Relaxed structures from a DFT study of interstitial O in amorphous In-Ga oxide (In:Ga = 1:2)

They can include metastable forms and reference structures, such as a clean host or a free molecule. Learned potentials proposed many of the starting structures, and made any amorphous part.

A periodic cell (Ga48In24O109), relaxed in r2SCAN:
181
Lattice="13.0972 0 0 0 13.0972 0 0 0 13.0972" pbc="T T T"
O 10.601 9.351 0.028
O 0.709 6.149 0.137
O 3.123 8.953 0.321
Ga 10.266 11.162 0.303
O 1.119 3.219 0.521
O 8.365 10.833 0.456
Ga 12.993 1.754 0.592
O 0.693 10.503 0.594
O 11.22 12.757 0.612
In 4.506 0.125 0.83
O 3.508 5.405 0.925
Ga 8.439 6.034 0.959
O 5.75 11.52 0.956
Ga 2.974 3.403 1.06
O 6.709 5.682 1.119
O 6.284 1.419 1.281
O 12.716 8.206 1.275
Ga 11.145 4.188 1.352
O 0.759 0.445 1.459
O 3.276 1.635 1.564
O 11.539 2.411 1.576
O 9.037 7.751 1.633
O 9.377 4.619 1.758
In 10.026 0.977 1.884
Ga 0.069 6.528 1.923
Ga 7.069 10.833 2.031
In 12.846 11.789 2.035
In 1.774 9.153 2.066
In 10.933 8.686 2.288
O 10.937 10.801 2.264
O 12.548 4.846 2.441
O 6.779 9.042 2.402
O 3.251 12.225 2.375
O 1.729 7.043 2.609
Ga 2.144 0.586 2.694
Ga 3.06 5.767 2.701
O 2.606 3.967 2.838
Ga 6.739 2.022 2.906
O 8.518 1.546 3.233
O 3.556 9.428 3.177
Ga 8.179 8.189 3.322
O 8.241 11.819 3.251
O 6.723 3.778 3.381
Ga 8.407 4.585 3.403
O 11.727 7.132 3.422
O 0.632 10.277 3.404
O 10.967 0.055 3.551
O 4.564 6.322 3.573
Ga 3.929 11.15 3.682
O 8.293 6.343 3.787
In 5.182 8.319 3.759
O 5.75 11.133 3.781
Ga 10.048 11.429 3.839
O 0.537 12.838 3.889
O 9.595 9.324 3.977
O 5.887 0.899 4.128
Ga 13.024 4.407 4.184
O 2.68 1.269 4.317
O 0.335 2.614 4.269
Ga 6.878 12.373 4.442
Ga 12.383 1.047 4.609
Ga 2.258 3.114 4.581
O 9.536 3.846 4.579
In 5.404 4.795 4.813
Ga 1.088 11.342 4.848
Ga 9.158 2.045 4.892
O 7.009 8.091 4.861
O 1.575 4.875 4.999
Ga 4.339 1.396 5.066
O 4.095 3.232 5.085
Ga 11.248 6.796 5.144
O 2.931 11.521 5.233
O 10.93 1.999 5.394
O 11.878 5.073 5.461
Ga 7.945 6.585 5.719
O 10.609 11.341 5.652
O 4.862 9.125 5.788
O 7.114 4.972 5.962
O 9.661 7.159 6.021
O 2.066 7.99 6.019
O 11.958 8.222 6.124
Ga 10.785 3.729 6.179
In 10.006 9.324 6.196
O 7.245 12.567 6.178
O 7.995 2.021 6.274
O 4.543 5.993 6.323
O 12.818 0.384 6.364
O 0.57 10.589 6.435
In 2.52 5.947 6.543
Ga 6.564 9.051 6.498
O 8.067 10.112 6.524
O 4.552 0.339 6.581
Ga 0.502 8.764 6.56
O 2.221 2.386 6.928
Ga 3.503 8.808 6.924
Ga 6.46 1.011 6.977
Ga 3.364 12.059 7.016
Ga 11.326 12.485 6.956
O 5.766 2.72 7.103
O 9.402 4.356 7.247
Ga 7.549 3.629 7.312
O 7.192 7.485 7.331
Ga 1.027 1.148 7.51
O 11.878 3.241 7.713
Ga 7.45 11.442 7.727
O 10.326 0.712 7.76
O 3.39 10.386 7.92
O 1.889 12.661 7.926
In 3.936 2.754 8.103
O 1.388 5.263 8.133
In 5.556 6.196 8.212
O 11.599 5.96 8.27
O 3.565 7.535 8.277
O 10.075 9.139 8.304
O 6.196 10.105 8.255
Ga 12.815 4.618 8.521
O 0.611 8.738 8.48
O 11.859 11.582 8.477
O 6.633 13.079 8.534
In 0.728 10.992 8.633
O 7.218 4.969 8.731
Ga 9.82 5.369 8.673
Ga 11.443 1.773 8.815
O 4.123 4.758 8.796
O 7.904 2.56 8.952
In 8.17 8.3 9.12
O 8.723 11.687 9.092
In 8.709 0.722 9.21
O 0.13 1.388 9.155
In 11.616 7.846 9.169
Ga 4.803 10.514 9.445
Ga 2.513 4.893 9.643
O 4.09 12.284 9.582
O 4.83 1.853 9.747
O 9.617 6.907 9.685
O 6.41 7.399 9.768
In 2.232 8.105 9.78
In 10.457 10.701 9.798
O 2.428 3.093 9.977
Ga 5.632 0.182 10.226
Ga 7.765 3.925 10.164
O 10.383 1.438 10.293
O 12.92 4.056 10.268
O 9.602 4.426 10.318
O 11.914 9.437 10.495
O 4.099 9.169 10.601
O 1.49 11.152 10.571
Ga 0.767 2.282 10.738
O 1.895 6.202 10.725
O 8.663 9.525 10.815
Ga 2.736 12.48 10.845
O 5.901 11.208 10.948
O 7.462 0.391 11.002
O 11.915 6.704 11.144
Ga 3.752 2.171 11.226
Ga 5.441 7.872 11.161
O 2.209 1.043 11.365
Ga 10.235 5.803 11.42
In 7.904 11.439 11.367
O 1.331 8.601 11.612
O 10.069 11.943 11.579
O 4.481 6.455 11.731
O 6.939 3.686 11.785
Ga 13.015 5.184 11.832
Ga 10.703 0.706 11.97
O 5.021 0.809 12.009
O 12.48 1.475 11.97
O 1.097 3.624 12.221
In 12.406 8.514 12.302
Ga 1.883 10.268 12.315
O 8.899 6.606 12.37
O 3.271 11.589 12.446
O 6.352 8.726 12.511
In 7.182 1.747 12.557
O 4.04 3.379 12.588
O 11.324 4.813 12.745
In 2.613 6.89 12.703
In 4.868 10.204 12.709
In 8.504 8.684 12.775
In 5.422 4.955 12.853
O 9.24 1.359 13.068

A periodic cell (Ga48In24O109), relaxed in HSE06:
181
Lattice="13.0972 0 0 0 13.0972 0 0 0 13.0972" pbc="T T T"
O 10.596 9.369 0.025
O 0.728 6.132 0.125
O 3.125 8.933 0.303
Ga 10.258 11.17 0.301
O 1.122 3.184 0.504
O 8.361 10.841 0.452
Ga 12.981 1.733 0.596
O 0.716 10.48 0.606
O 11.208 12.752 0.624
In 4.534 0.141 0.849
O 3.517 5.415 0.9
Ga 2.973 3.399 1.042
Ga 8.438 6.055 0.969
O 5.744 11.518 0.959
O 6.718 5.66 1.091
O 12.666 8.171 1.239
O 6.296 1.433 1.284
Ga 11.136 4.193 1.355
O 0.742 0.434 1.48
O 3.27 1.633 1.552
O 11.529 2.416 1.562
O 9.031 7.771 1.637
O 9.38 4.645 1.77
In 10.03 0.979 1.891
Ga 0.077 6.531 1.903
Ga 7.06 10.841 2.043
In 12.864 11.761 2.032
In 1.815 9.153 2.055
In 10.93 8.689 2.288
O 10.96 10.8 2.285
O 12.53 4.866 2.442
O 6.781 9.054 2.426
O 3.269 12.236 2.372
O 1.737 7.056 2.579
Ga 2.15 0.58 2.684
Ga 3.081 5.791 2.663
O 2.606 3.996 2.799
Ga 6.742 2.033 2.915
O 8.524 1.564 3.23
O 3.587 9.431 3.161
Ga 8.184 8.201 3.335
O 8.239 11.823 3.259
O 6.721 3.787 3.383
Ga 8.401 4.595 3.408
O 11.744 7.164 3.434
O 0.674 10.272 3.382
O 10.937 0.075 3.573
O 4.562 6.331 3.578
Ga 3.936 11.152 3.673
O 8.274 6.351 3.781
In 5.194 8.318 3.769
O 5.752 11.16 3.776
Ga 10.051 11.435 3.844
O 0.515 12.821 3.901
O 9.598 9.332 3.978
O 5.885 0.918 4.136
O 0.33 2.616 4.24
Ga 13.006 4.404 4.183
O 2.68 1.286 4.297
Ga 6.876 12.393 4.445
Ga 2.266 3.133 4.495
Ga 12.383 1.05 4.619
O 9.525 3.856 4.583
In 5.397 4.801 4.815
Ga 1.091 11.327 4.84
Ga 9.164 2.055 4.89
O 7.013 8.097 4.87
O 4.086 3.244 5.045
O 1.563 4.859 4.986
Ga 4.328 1.412 5.086
Ga 11.255 6.813 5.144
O 2.929 11.515 5.215
O 10.932 2.025 5.398
O 11.866 5.08 5.454
Ga 7.942 6.59 5.721
O 10.612 11.335 5.659
O 4.868 9.1 5.793
O 7.102 4.981 5.955
O 9.657 7.176 5.996
O 2.059 7.967 6.053
Ga 10.772 3.746 6.187
O 11.956 8.219 6.154
In 10 9.326 6.2
O 7.253 12.566 6.179
O 7.99 2.029 6.263
O 4.518 5.969 6.336
O 12.812 0.403 6.381
O 0.579 10.577 6.426
In 2.503 5.922 6.525
Ga 6.568 9.05 6.51
O 8.07 10.108 6.54
O 4.561 0.306 6.556
Ga 0.502 8.76 6.579
Ga 3.51 8.791 6.931
Ga 6.466 1.001 6.975
O 2.272 2.338 6.984
Ga 3.361 12.044 6.995
Ga 11.332 12.479 6.961
O 5.75 2.697 7.088
O 9.387 4.385 7.246
Ga 7.536 3.629 7.301
O 7.189 7.482 7.337
Ga 1.046 1.129 7.527
O 11.842 3.264 7.742
Ga 7.453 11.444 7.732
O 10.331 0.698 7.773
O 3.412 10.382 7.903
O 1.885 12.628 7.913
In 3.956 2.755 8.139
O 1.394 5.238 8.121
In 5.539 6.197 8.218
O 11.608 5.963 8.296
O 3.583 7.544 8.296
O 10.064 9.132 8.308
O 6.197 10.115 8.252
Ga 12.819 4.617 8.534
O 0.623 8.754 8.493
O 11.861 11.565 8.475
O 6.641 13.081 8.538
In 0.724 10.987 8.633
O 7.168 4.941 8.726
Ga 9.838 5.357 8.684
Ga 11.442 1.768 8.815
O 4.125 4.752 8.807
O 7.917 2.557 8.936
In 8.169 8.288 9.125
O 8.726 11.695 9.097
In 8.709 0.724 9.217
O 0.131 1.407 9.155
In 11.593 7.845 9.174
Ga 4.805 10.518 9.438
Ga 2.513 4.89 9.64
O 4.09 12.278 9.597
O 9.612 6.9 9.679
O 4.836 1.843 9.767
O 6.41 7.402 9.763
In 2.241 8.114 9.778
In 10.45 10.7 9.792
O 2.437 3.101 10.011
Ga 7.747 3.913 10.15
Ga 5.634 0.17 10.239
O 10.382 1.435 10.293
O 12.943 4.069 10.279
O 9.577 4.439 10.325
O 11.882 9.421 10.492
O 4.11 9.175 10.597
O 1.482 11.151 10.566
Ga 0.777 2.28 10.745
O 1.933 6.223 10.705
O 8.654 9.528 10.811
O 5.913 11.218 10.944
Ga 2.735 12.466 10.853
O 7.463 0.391 11.011
Ga 3.756 2.158 11.24
O 11.9 6.7 11.155
Ga 5.449 7.881 11.159
O 2.213 1.033 11.356
Ga 10.219 5.809 11.427
In 7.91 11.441 11.358
O 1.317 8.601 11.6
O 10.069 11.944 11.576
O 4.503 6.463 11.739
O 6.933 3.664 11.772
Ga 12.991 5.174 11.849
Ga 10.696 0.704 11.97
O 5.017 0.797 12.023
O 12.477 1.454 11.975
O 1.06 3.602 12.244
In 12.391 8.51 12.289
Ga 1.882 10.25 12.306
O 8.908 6.631 12.385
O 3.266 11.56 12.436
O 6.356 8.746 12.502
In 7.195 1.745 12.562
O 4.048 3.377 12.59
O 11.308 4.814 12.747
In 2.621 6.886 12.681
In 4.875 10.216 12.699
In 5.426 4.953 12.837
In 8.507 8.703 12.774
O 9.241 1.351 13.078

A periodic cell (Ga48In24O109, charge -1, net moment 1 μB), relaxed in r2SCAN:
181
Lattice="13.0972 0 0 0 13.0972 0 0 0 13.0972" pbc="T T T"
O 10.602 9.351 0
O 0.702 6.14 0.17
O 3.089 8.992 0.344
Ga 10.293 11.167 0.275
O 8.386 10.86 0.404
Ga 13.065 1.946 0.528
O 11.224 12.757 0.591
O 0.699 10.578 0.657
In 4.519 0.2 0.828
Ga 2.715 3.489 0.868
O 3.456 5.456 0.936
Ga 8.395 6.066 0.997
O 5.719 11.542 1.042
O 6.661 5.725 1.133
O 6.299 1.458 1.256
O 12.708 8.226 1.251
O 3.195 1.729 1.443
Ga 11.092 4.204 1.425
O 0.671 0.591 1.511
O 11.55 2.442 1.545
O 8.989 7.806 1.612
In 10.058 1.002 1.849
O 9.328 4.636 1.775
Ga 7.164 10.837 1.903
Ga 0.02 6.547 1.951
In 1.702 9.172 2.085
In 12.81 11.863 2.05
O 10.889 10.83 2.244
In 10.911 8.72 2.261
O 12.547 4.832 2.448
O 6.74 9.119 2.418
O 3.282 12.326 2.388
Ga 2.14 0.676 2.611
O 1.675 7.063 2.636
O 2.359 3.992 2.709
Ga 2.994 5.758 2.721
Ga 6.774 2.019 2.894
O 8.559 1.589 3.199
O 3.484 9.465 3.173
O 8.158 11.798 3.24
O 11.624 7.08 3.322
Ga 8.135 8.228 3.308
O 6.734 3.774 3.381
O 0.536 10.275 3.417
Ga 8.399 4.598 3.452
O 10.902 0.074 3.556
O 4.461 6.342 3.671
Ga 3.83 11.185 3.703
O 8.31 6.375 3.758
In 5.114 8.387 3.798
Ga 9.998 11.452 3.829
O 0.444 12.812 3.915
O 5.886 0.825 4.021
O 9.569 9.346 3.953
O 5.577 11.006 4.139
Ga 13.046 4.428 4.194
O 2.619 1.256 4.286
O 0.33 2.634 4.312
Ga 2.26 3.136 4.473
Ga 6.794 12.277 4.461
Ga 12.397 1.06 4.63
O 9.599 3.866 4.562
O 4.128 3.188 4.773
In 5.39 4.791 4.816
O 6.977 8.091 4.833
Ga 4.337 1.38 4.923
Ga 9.202 2.067 4.869
Ga 0.95 11.304 4.899
O 1.611 4.897 4.98
Ga 11.207 6.795 5.081
O 2.797 11.494 5.247
O 10.962 2.017 5.414
O 11.901 5.105 5.472
O 10.562 11.367 5.649
Ga 7.927 6.608 5.698
O 7.153 4.965 5.883
O 11.921 8.293 5.907
O 4.796 8.795 5.899
O 9.649 7.14 6.022
O 2.012 8.022 6.043
O 7.997 2.025 6.221
Ga 10.861 3.732 6.231
In 9.994 9.321 6.162
O 7.309 12.58 6.157
O 4.606 0.366 6.44
O 12.85 0.412 6.402
O 8.017 10.095 6.437
O 4.418 5.506 6.529
Ga 6.516 9.016 6.502
O 0.365 10.598 6.486
In 2.433 6.006 6.592
Ga 0.414 8.748 6.636
Ga 6.458 1.004 6.93
O 2.317 2.429 6.925
Ga 3.433 12.118 6.919
Ga 11.339 12.481 6.935
O 5.772 2.738 7.013
Ga 3.393 8.869 7.068
Ga 7.558 3.625 7.253
O 9.426 4.277 7.256
O 7.145 7.44 7.314
Ga 1.107 1.204 7.492
O 10.341 0.731 7.717
O 4.047 10.57 7.717
Ga 7.496 11.426 7.691
O 11.973 3.209 7.765
O 1.992 12.712 7.879
In 4.005 2.901 8.078
O 1.44 5.13 8.228
In 5.509 6.185 8.264
O 3.57 7.428 8.284
O 10.046 9.141 8.269
O 11.542 5.805 8.387
O 0.353 8.067 8.387
O 2.069 9.667 8.377
O 6.451 9.983 8.432
O 11.843 11.672 8.527
O 6.599 13.046 8.492
Ga 12.845 4.574 8.692
O 7.26 4.973 8.672
Ga 9.722 5.323 8.697
In 0.724 11.232 8.706
Ga 11.507 1.704 8.796
O 7.835 2.546 8.923
O 8.767 11.722 9.049
In 8.098 8.348 9.088
In 8.727 0.75 9.16
O 0.205 1.346 9.159
O 4.272 4.707 9.158
In 11.507 7.752 9.188
Ga 4.931 10.544 9.486
O 4.798 1.855 9.699
O 9.534 6.9 9.658
In 2.117 8.05 9.75
O 4.095 12.276 9.685
Ga 2.569 4.897 9.761
O 6.438 7.319 9.826
In 10.468 10.668 9.776
O 2.381 3.114 10.122
Ga 7.691 3.917 10.14
Ga 5.636 0.219 10.204
O 10.415 1.424 10.259
O 9.534 4.4 10.354
O 11.93 9.401 10.446
O 12.986 3.979 10.483
O 4.158 9.213 10.607
O 1.367 11.331 10.715
Ga 0.803 2.203 10.792
O 1.883 6.201 10.801
O 8.691 9.544 10.792
Ga 2.767 12.499 10.935
O 7.481 0.431 10.951
O 5.947 11.255 11.007
Ga 3.777 2.21 11.213
O 11.87 6.645 11.191
Ga 5.44 7.903 11.162
In 7.951 11.477 11.307
O 2.253 1.06 11.45
Ga 10.206 5.747 11.457
O 1.314 8.65 11.619
O 10.098 11.94 11.552
O 6.894 3.7 11.771
O 4.469 6.523 11.79
Ga 10.732 0.699 11.946
O 12.505 1.433 11.948
O 5.062 0.871 12.001
Ga 12.996 5.091 11.996
In 12.386 8.472 12.263
Ga 1.842 10.323 12.344
O 8.889 6.589 12.395
In 7.201 1.767 12.531
O 3.983 3.469 12.532
O 6.371 8.761 12.514
O 3.287 11.606 12.519
In 2.605 6.967 12.73
In 8.512 8.675 12.719
In 4.868 10.221 12.739
O 11.281 4.774 12.797
In 5.376 4.984 12.874
O 9.257 1.359 13.031
O 1.041 3.339 13.037

A periodic cell (Ga48In24O109, charge -1, net moment 1 μB), relaxed in HSE06:
181
Lattice="13.0972 0 0 0 13.0972 0 0 0 13.0972" pbc="T T T"
O 10.585 9.38 0.037
O 0.73 6.086 0.149
O 3.079 8.953 0.318
Ga 10.266 11.182 0.307
O 8.368 10.866 0.439
Ga 13.065 1.902 0.548
O 0.682 10.523 0.622
O 11.209 12.751 0.63
In 4.553 0.187 0.839
Ga 2.735 3.445 0.84
O 3.465 5.465 0.878
Ga 8.396 6.077 1.003
O 5.715 11.52 1.015
O 6.674 5.696 1.116
O 12.668 8.179 1.221
O 6.317 1.443 1.266
O 3.222 1.696 1.442
Ga 11.089 4.208 1.39
O 0.672 0.55 1.537
O 11.544 2.448 1.524
O 8.994 7.806 1.624
O 9.336 4.65 1.778
In 10.06 1.012 1.87
Ga 0.03 6.53 1.921
Ga 7.117 10.835 1.962
In 12.843 11.816 2.042
In 1.75 9.148 2.057
In 10.91 8.716 2.27
O 10.93 10.827 2.295
O 12.523 4.842 2.442
O 6.747 9.094 2.433
O 3.285 12.299 2.37
Ga 2.167 0.652 2.591
Ga 3.021 5.773 2.646
O 1.683 7.056 2.598
O 2.402 4.002 2.655
Ga 6.769 2.034 2.9
O 8.552 1.613 3.2
O 3.521 9.444 3.158
O 11.648 7.103 3.34
Ga 8.149 8.22 3.324
O 8.169 11.807 3.255
O 6.723 3.786 3.376
Ga 8.397 4.594 3.447
O 0.622 10.272 3.377
O 10.844 0.116 3.607
O 4.478 6.331 3.614
Ga 3.849 11.167 3.683
O 8.296 6.367 3.761
In 5.131 8.351 3.785
Ga 10.008 11.469 3.848
O 0.391 12.775 3.942
O 9.57 9.34 3.96
O 5.624 11.066 3.996
O 5.881 0.875 4.055
Ga 13.001 4.41 4.188
O 2.627 1.275 4.253
O 0.316 2.623 4.257
Ga 2.251 3.148 4.368
Ga 6.803 12.325 4.456
O 9.577 3.864 4.574
Ga 12.39 1.057 4.653
O 4.09 3.22 4.816
In 5.381 4.801 4.802
O 6.976 8.077 4.841
Ga 9.207 2.062 4.872
Ga 0.977 11.284 4.882
Ga 4.322 1.413 4.965
O 1.579 4.862 4.951
Ga 11.207 6.806 5.082
O 2.824 11.499 5.225
O 10.962 2.041 5.436
O 11.877 5.102 5.469
Ga 7.924 6.596 5.706
O 10.568 11.361 5.667
O 7.13 4.963 5.884
O 11.914 8.283 5.942
O 4.811 8.871 5.864
O 9.641 7.153 6.003
O 2.006 7.958 6.091
O 8.002 2.022 6.226
Ga 10.829 3.746 6.244
In 9.988 9.321 6.171
O 7.281 12.569 6.165
O 4.592 0.36 6.449
O 12.839 0.432 6.434
O 4.437 5.662 6.452
Ga 6.534 9.01 6.499
O 8.022 10.099 6.45
O 0.411 10.565 6.463
In 2.427 5.933 6.554
Ga 0.416 8.725 6.646
Ga 6.468 0.999 6.941
Ga 3.419 12.112 6.917
O 2.332 2.379 7.016
O 5.762 2.716 7.016
Ga 3.426 8.816 7.048
Ga 11.343 12.48 6.952
Ga 7.544 3.627 7.253
O 9.401 4.33 7.256
O 7.151 7.444 7.32
Ga 1.102 1.176 7.551
O 4.06 10.566 7.716
Ga 7.497 11.426 7.704
O 10.355 0.714 7.759
O 11.912 3.236 7.804
O 1.971 12.67 7.884
In 4.019 2.829 8.114
O 1.418 5.133 8.203
In 5.498 6.19 8.256
O 3.607 7.449 8.318
O 10.026 9.145 8.281
O 2.207 9.725 8.346
O 11.554 5.838 8.415
O 0.327 8.215 8.439
O 6.453 9.991 8.432
O 11.855 11.624 8.513
O 6.612 13.052 8.506
Ga 12.833 4.578 8.696
O 7.188 4.941 8.673
Ga 9.755 5.334 8.704
In 0.724 11.162 8.682
Ga 11.504 1.713 8.828
O 7.86 2.548 8.913
O 4.218 4.697 9.043
In 8.096 8.355 9.104
O 8.766 11.733 9.059
In 8.728 0.753 9.182
O 0.2 1.398 9.199
In 11.505 7.791 9.193
Ga 4.945 10.543 9.492
O 4.814 1.843 9.739
Ga 2.552 4.894 9.729
O 9.536 6.908 9.665
In 2.098 8.074 9.707
O 4.104 12.266 9.686
O 6.44 7.327 9.812
In 10.449 10.689 9.78
Ga 7.683 3.911 10.128
Ga 5.645 0.196 10.23
O 2.39 3.142 10.202
O 10.402 1.43 10.282
O 9.513 4.431 10.352
O 12.995 4.024 10.494
O 11.87 9.421 10.479
O 4.191 9.228 10.629
O 1.902 6.233 10.745
O 1.365 11.3 10.681
O 8.673 9.557 10.812
Ga 0.815 2.235 10.865
Ga 2.756 12.472 10.914
O 7.49 0.434 10.971
O 5.965 11.275 11.001
Ga 3.783 2.185 11.243
O 11.839 6.701 11.205
Ga 5.452 7.894 11.157
In 7.955 11.485 11.338
O 2.265 1.033 11.426
Ga 10.156 5.806 11.44
O 1.298 8.642 11.584
O 10.087 11.949 11.575
O 6.904 3.682 11.764
O 4.489 6.5 11.758
Ga 12.922 5.202 11.935
Ga 10.717 0.705 11.966
O 5.069 0.843 12.02
O 12.492 1.418 11.968
In 12.373 8.546 12.275
Ga 1.843 10.295 12.316
O 8.862 6.629 12.405
In 7.208 1.769 12.543
O 6.364 8.759 12.515
O 3.272 11.564 12.49
O 4.042 3.429 12.565
In 2.608 6.947 12.672
In 8.498 8.704 12.748
In 4.868 10.217 12.709
O 11.249 4.819 12.778
In 5.387 4.984 12.863
O 1.092 3.22 13.027
O 9.254 1.357 13.058

A periodic cell (Ga48In24O109, charge -1, net moment 1 μB), relaxed in HSE06:
181
Lattice="13.0972 0 0 0 13.0972 0 0 0 13.0972" pbc="T T T"
O 10.593 9.379 0.005
O 0.729 6.091 0.159
O 3.088 8.962 0.324
Ga 10.274 11.18 0.29
O 8.376 10.861 0.422
Ga 13.07 1.912 0.541
O 0.697 10.533 0.637
O 11.213 12.753 0.613
In 4.554 0.196 0.849
Ga 2.733 3.458 0.851
O 3.474 5.46 0.9
Ga 8.403 6.081 1.004
O 5.722 11.528 1.025
O 6.68 5.7 1.107
O 12.662 8.182 1.212
O 6.318 1.451 1.265
O 3.22 1.708 1.446
Ga 11.097 4.209 1.397
O 0.675 0.559 1.529
O 11.549 2.448 1.525
O 8.997 7.816 1.619
O 9.343 4.655 1.779
In 10.064 1.013 1.862
Ga 0.029 6.54 1.927
Ga 7.14 10.835 1.938
In 12.837 11.828 2.041
In 1.748 9.161 2.066
In 10.912 8.718 2.264
O 10.921 10.827 2.272
O 12.525 4.85 2.45
O 6.748 9.107 2.434
O 3.293 12.314 2.379
Ga 2.163 0.662 2.596
O 1.687 7.065 2.594
O 2.394 4.009 2.672
Ga 3.02 5.776 2.668
Ga 6.771 2.033 2.902
O 8.557 1.614 3.196
O 3.518 9.454 3.16
O 8.162 11.806 3.249
O 11.659 7.116 3.345
Ga 8.146 8.229 3.321
O 6.727 3.786 3.379
Ga 8.397 4.599 3.446
O 0.604 10.28 3.381
O 10.857 0.104 3.587
O 4.478 6.34 3.632
Ga 3.842 11.175 3.693
O 8.292 6.373 3.753
In 5.128 8.368 3.803
Ga 10.004 11.464 3.837
O 0.401 12.791 3.933
O 5.881 0.865 4.049
O 9.574 9.349 3.954
O 5.604 11.05 4.053
Ga 13.016 4.423 4.194
O 2.624 1.28 4.26
O 0.322 2.635 4.273
Ga 2.258 3.156 4.391
Ga 6.796 12.313 4.458
Ga 12.394 1.066 4.646
O 9.577 3.87 4.574
O 4.103 3.214 4.809
In 5.381 4.803 4.809
O 6.981 8.087 4.841
Ga 9.203 2.069 4.869
Ga 0.964 11.295 4.884
Ga 4.322 1.405 4.962
O 1.589 4.881 4.965
Ga 11.218 6.814 5.088
O 2.809 11.503 5.226
O 10.96 2.04 5.423
O 11.882 5.107 5.47
Ga 7.926 6.604 5.701
O 10.563 11.365 5.658
O 7.132 4.97 5.886
O 4.811 8.844 5.882
O 9.644 7.157 5.996
O 11.919 8.291 5.952
O 2.023 7.995 6.07
O 7.995 2.025 6.219
Ga 10.835 3.747 6.238
In 9.991 9.326 6.167
O 7.29 12.571 6.163
O 4.594 0.352 6.447
O 12.839 0.436 6.427
O 4.43 5.631 6.473
Ga 6.528 9.014 6.508
O 8.025 10.095 6.454
O 0.381 10.589 6.461
In 2.427 5.972 6.57
Ga 0.43 8.748 6.641
Ga 6.464 0.996 6.937
Ga 3.426 12.093 6.919
Ga 11.341 12.482 6.941
O 2.338 2.388 7.004
O 5.763 2.716 7.021
Ga 3.416 8.853 7.067
Ga 7.546 3.625 7.25
O 9.405 4.318 7.255
O 7.154 7.443 7.319
Ga 1.108 1.184 7.533
O 10.348 0.718 7.744
O 3.986 10.548 7.738
Ga 7.495 11.425 7.701
O 11.926 3.229 7.793
O 1.976 12.68 7.88
In 4.021 2.841 8.116
O 1.428 5.122 8.207
In 5.5 6.188 8.254
O 3.598 7.458 8.313
O 10.034 9.14 8.277
O 11.547 5.822 8.414
O 0.352 8.039 8.388
O 1.948 9.597 8.38
O 6.445 9.99 8.424
O 11.843 11.647 8.519
O 6.611 13.051 8.503
Ga 12.838 4.575 8.691
O 7.201 4.943 8.674
Ga 9.742 5.324 8.707
In 0.713 11.232 8.721
Ga 11.504 1.707 8.813
O 7.861 2.545 8.913
O 4.229 4.701 9.072
In 8.093 8.349 9.095
O 8.765 11.728 9.059
In 8.729 0.749 9.176
O 0.201 1.378 9.187
In 11.494 7.773 9.183
Ga 4.92 10.542 9.464
O 4.817 1.847 9.74
Ga 2.552 4.877 9.737
O 9.531 6.903 9.659
O 4.1 12.274 9.691
O 6.433 7.327 9.811
In 2.134 8.027 9.758
In 10.454 10.677 9.776
Ga 7.682 3.906 10.13
Ga 5.645 0.197 10.225
O 2.39 3.119 10.179
O 10.408 1.423 10.272
O 9.514 4.423 10.357
O 11.91 9.411 10.437
O 13.001 4.012 10.489
O 4.17 9.221 10.612
O 1.375 11.318 10.709
Ga 0.812 2.22 10.844
O 1.899 6.196 10.781
O 8.682 9.549 10.798
Ga 2.773 12.481 10.941
O 7.487 0.429 10.968
O 5.959 11.261 10.989
Ga 3.785 2.187 11.245
O 11.848 6.686 11.198
Ga 5.444 7.902 11.153
In 7.952 11.477 11.314
O 2.264 1.04 11.444
Ga 10.173 5.785 11.448
O 1.303 8.634 11.604
O 10.089 11.943 11.562
O 6.9 3.678 11.764
O 4.483 6.514 11.773
Ga 12.948 5.18 11.944
Ga 10.722 0.702 11.958
O 5.066 0.842 12.022
O 12.498 1.422 11.961
In 12.373 8.528 12.257
Ga 1.852 10.293 12.33
O 8.882 6.624 12.405
In 7.21 1.764 12.541
O 6.369 8.764 12.504
O 3.284 11.567 12.508
O 4.03 3.442 12.557
In 2.611 6.946 12.709
In 8.507 8.698 12.733
In 4.881 10.225 12.712
O 11.266 4.807 12.78
In 5.387 4.984 12.862
O 9.257 1.356 13.05
O 1.085 3.248 13.037
